Relaxed structures from a DFT study of the (-201) twin boundary in β-Ga2O3

They can include metastable forms and reference structures, such as a clean host or a free molecule. Learned potentials proposed many of the starting structures, and made any amorphous part.

One form of the boundary (32 Ga and 48 O atoms), relaxed in r2SCAN:
80
Lattice="3.0397 0 0 1.5198 7.3697 0 0 0 37.5656" pbc="T T T"
Ga 3.037 5.646 0.535
O 1.518 6.506 1.111
O 1.521 1.584 1.326
O 3.034 3.987 1.316
Ga 1.515 3.328 2.332
Ga 3.039 0.618 2.359
O 3.045 2.357 3.359
O 3.038 7.333 3.381
O 1.502 4.814 3.578
Ga 3.021 5.671 4.158
Ga 3.079 2.221 5.222
O 1.558 3.082 5.771
O 3.103 0.577 6.045
O 3.019 5.548 6.02
Ga 1.553 4.552 7.039
Ga 3.101 7.286 7.036
O 3.084 3.841 7.998
O 1.397 6.266 8.104
O 1.617 1.348 8.343
Ga 3.145 2.233 8.904
Ga 3.905 5.918 9.879
O 2.377 5.033 10.439
O 0.637 2.581 10.679
O 2.324 0.156 10.785
Ga 0.793 0.867 11.744
Ga 2.341 3.602 11.747
O 3.863 4.262 12.738
O 2.259 1.863 12.762
O 2.318 6.767 13.012
Ga 3.839 5.906 13.561
Ga 2.261 1.986 14.625
O 0.742 1.13 15.205
O 2.279 3.648 15.402
O 3.805 6.042 15.424
Ga 3.799 4.303 16.424
Ga 2.275 7.013 16.451
O 2.274 0.303 17.466
O 2.281 5.269 17.457
O 0.758 2.821 17.671
Ga 2.277 1.961 18.248
Ga 2.282 5.408 19.318
O 3.802 4.549 19.894
O 2.279 2.101 20.109
O 2.285 7.067 20.099
Ga 2.284 0.357 21.114
Ga 0.761 3.067 21.141
O 0.755 1.328 22.142
O 2.281 3.722 22.164
O 3.817 6.24 22.361
Ga 2.299 5.384 22.94
Ga 0.721 1.464 24.005
O 2.242 0.603 24.554
O 0.696 3.108 24.827
O 2.3 5.506 24.803
Ga 2.219 3.768 25.819
Ga 3.766 6.503 25.821
O 2.236 7.214 26.781
O 3.922 4.788 26.887
O 2.183 2.337 27.126
Ga 0.654 1.452 27.687
Ga 1.414 5.137 28.662
O 2.943 6.022 29.222
O 3.162 1.104 29.462
O 1.476 3.529 29.567
Ga 1.459 0.083 30.53
Ga 3.006 2.818 30.527
O 1.54 1.822 31.545
O 1.456 6.793 31.521
O 3.001 4.288 31.795
Ga 1.481 5.149 32.343
Ga 1.539 1.699 33.408
O 3.057 2.555 33.987
O 1.521 0.037 34.184
O 1.515 5.013 34.207
Ga 3.044 4.042 35.234
Ga 1.521 6.752 35.207
O 1.525 3.382 36.249
O 3.039 5.786 36.24
O 3.042 0.864 36.454
Ga 1.522 1.723 37.03

One form of the boundary (32 Ga and 48 O atoms), relaxed in r2SCAN:
80
Lattice="3.0397 0 0 1.5198 7.3697 0 0 0 37.5653" pbc="T T T"
Ga 0.762 1.961 0.535
O 2.282 2.821 1.111
O 0.765 0.302 1.316
O 3.799 5.269 1.326
Ga 3.804 7.013 2.332
Ga 2.281 4.303 2.359
O 0.761 3.648 3.381
O 2.275 6.042 3.359
O 2.297 1.13 3.578
Ga 0.779 1.986 4.158
Ga 2.241 5.906 5.222
O 3.761 6.767 5.771
O 0.78 1.863 6.02
O 2.216 4.261 6.045
Ga 2.247 0.867 7.039
Ga 3.739 3.601 7.036
O 0.716 0.156 7.998
O 2.402 2.581 8.104
O 3.703 5.033 8.343
Ga 2.174 5.918 8.904
Ga 2.934 2.233 9.879
O 1.423 1.348 10.439
O 1.642 6.266 10.679
O 2.996 3.841 10.784
Ga 1.487 4.552 11.744
Ga 2.979 7.286 11.747
O 2.976 0.577 12.738
O 3.06 5.548 12.762
O 1.482 3.082 13.012
Ga 3 2.221 13.56
Ga 3.059 5.671 14.625
O 1.537 4.814 15.205
O 3.034 2.357 15.424
O 3.041 7.333 15.401
Ga 3.041 0.618 16.424
Ga 1.524 3.328 16.451
O 1.519 1.584 17.457
O 3.045 3.987 17.466
O 1.522 6.506 17.671
Ga 3.042 5.646 18.247
Ga 1.517 1.724 19.318
O 3.037 0.864 19.894
O 1.514 3.382 20.099
O 3.041 5.786 20.108
Ga 3.035 4.042 21.114
Ga 1.519 6.752 21.141
O 1.525 5.013 22.141
O 1.519 0.037 22.164
O 3.022 2.555 22.361
Ga 1.501 1.699 22.94
Ga 1.559 5.149 24.005
O 3.078 4.288 24.554
O 1.5 1.822 24.803
O 1.584 6.793 24.827
Ga 1.581 0.083 25.819
Ga 3.073 2.818 25.821
O 1.564 3.529 26.781
O 2.917 1.103 26.886
O 3.137 6.022 27.126
Ga 1.625 5.137 27.686
Ga 2.385 1.452 28.662
O 0.857 2.337 29.222
O 2.158 4.788 29.462
O 3.844 7.214 29.567
Ga 0.821 3.768 30.529
Ga 2.313 6.503 30.527
O 2.344 3.108 31.521
O 3.779 5.507 31.545
O 0.798 0.603 31.794
Ga 2.319 1.464 32.343
Ga 3.781 5.384 33.408
O 2.262 6.24 33.987
O 2.285 1.328 34.207
O 3.798 3.722 34.184
Ga 0.755 0.357 35.234
Ga 2.279 3.067 35.207
O 0.761 2.101 36.239
O 3.794 7.067 36.249
O 2.278 4.549 36.454
Ga 3.797 5.408 37.03

One form of the boundary (28 Ga and 42 O atoms), relaxed in r2SCAN:
70
Lattice="3.0397 0 0 1.5198 7.3697 0 -1.5198 2.9652 32.7542" pbc="T T T"
Ga 3.04 5.634 0.537
O 1.52 6.499 1.108
O 1.52 1.585 1.325
O 3.04 3.975 1.319
Ga 0 0.62 2.349
Ga 1.52 3.317 2.341
O 3.04 2.347 3.378
O 3.04 7.336 3.368
O 1.52 4.808 3.564
Ga 3.04 5.674 4.125
Ga 3.04 2.158 5.246
O 1.52 3.04 5.803
O 3.04 5.491 5.968
O 1.52 7.899 6.067
Ga 1.52 4.592 6.888
Ga 3.04 7.33 7.171
O 1.52 6.253 8.026
O 3.04 3.999 8.158
O 1.52 1.465 8.35
Ga 0 2.286 9.143
Ga 1.52 5.141 9.575
O 1.52 3.376 10.31
O 3.04 5.791 10.478
O 1.52 8.311 10.581
Ga 3.04 7.506 11.17
Ga 1.52 3.451 12.192
O 0 2.604 12.787
O 1.52 5.11 12.994
O 3.04 7.545 13.029
Ga 3.04 5.78 13.999
Ga 1.52 8.504 14.066
O 1.52 6.75 15.044
O 1.52 1.799 15.071
O 0 4.312 15.266
Ga 1.52 3.46 15.848
Ga 1.52 6.875 16.906
O 3.04 6.023 17.488
O 1.52 3.585 17.711
O 1.52 8.536 17.684
Ga 1.52 1.831 18.688
Ga 0 4.555 18.755
O 0 2.79 19.725
O 1.52 5.225 19.76
O 3.04 7.731 19.967
Ga 1.52 6.884 20.563
Ga 0 2.829 21.585
O 1.52 2.024 22.173
O 0 4.544 22.276
O 1.52 6.959 22.444
Ga 1.52 5.194 23.179
Ga 3.04 8.049 23.612
O 1.52 8.87 24.404
O 0 6.336 24.596
O 1.52 4.082 24.728
Ga 0 3.005 25.583
Ga 1.52 5.743 25.866
O 1.52 2.436 26.687
O 0 4.844 26.786
O 1.52 7.295 26.952
Ga 0 8.177 27.508
Ga 0 4.661 28.629
O 1.52 5.527 29.19
O 0 2.999 29.387
O 0 7.988 29.376
Ga 1.52 7.018 30.413
Ga 3.04 9.715 30.405
O 0 6.36 31.436
O 1.52 8.75 31.429
O 1.52 3.836 31.647
Ga 0 4.701 32.217

The cleaved cell (32 Ga and 48 O atoms), relaxed in r2SCAN:
80
Lattice="3.0397 0 0 1.5198 7.3697 0 0 0 50.5656" pbc="T T F"
O 2.281 4.872 7.15
Ga 3.801 5.688 7.687
O 0.761 2.517 7.844
O 2.281 0.086 7.957
Ga 2.281 3.392 8.53
Ga 0.761 0.916 8.832
O 3.801 4.603 9.407
O 2.281 1.918 9.92
O 2.281 6.855 10.176
Ga 3.801 5.965 10.68
Ga 2.281 1.976 11.749
O 0.761 1.149 12.381
O 2.28 3.672 12.478
O 3.8 6.041 12.539
Ga 3.8 4.303 13.528
Ga 2.281 7.015 13.584
O 2.281 0.287 14.609
O 2.281 5.263 14.568
O 0.76 2.823 14.776
Ga 2.28 1.962 15.359
Ga 2.282 5.409 16.43
O 3.802 4.548 17.005
O 2.28 2.102 17.219
O 2.286 7.064 17.217
Ga 2.285 0.357 18.227
Ga 0.762 3.068 18.253
O 0.755 1.329 19.253
O 2.282 3.722 19.275
O 3.818 6.24 19.475
Ga 2.3 5.384 20.052
Ga 0.721 1.465 21.117
O 2.242 0.604 21.666
O 0.697 3.109 21.937
O 2.301 5.507 21.914
Ga 2.219 3.768 22.929
Ga 3.768 6.502 22.932
O 2.237 7.212 23.892
O 3.926 4.789 23.998
O 2.184 2.335 24.233
Ga 0.656 1.452 24.794
Ga 1.432 5.146 25.769
O 2.961 6.032 26.329
O 3.176 1.112 26.572
O 1.496 3.54 26.676
Ga 1.479 0.094 27.637
Ga 3.026 2.83 27.636
O 1.476 6.804 28.629
O 1.558 1.833 28.652
O 3.021 4.3 28.901
Ga 1.5 5.16 29.45
Ga 1.557 1.709 30.514
O 3.075 2.565 31.092
O 1.54 0.047 31.291
O 1.533 5.023 31.313
Ga 3.063 4.051 32.339
Ga 1.54 6.762 32.313
O 1.544 3.389 33.35
O 3.058 5.796 33.347
O 3.06 0.873 33.561
Ga 1.54 1.733 34.136
Ga 3.058 5.655 35.207
O 1.539 6.516 35.79
O 1.539 1.587 35.998
O 3.06 3.981 35.957
Ga 3.059 0.627 37.038
Ga 1.54 3.338 36.982
O 3.059 2.364 38.027
O 3.059 7.365 38.088
O 1.54 4.842 38.184
Ga 3.06 5.67 38.817
Ga 3.06 2.288 39.885
O 1.54 3.178 40.389
O 3.06 5.61 40.645
O 3.06 0.925 41.159
Ga 1.541 4.608 41.734
Ga 3.06 7.084 42.036
O 3.06 3.778 42.608
O 1.541 6.21 42.722
Ga 3.06 2.01 42.878
O 1.541 1.195 43.416
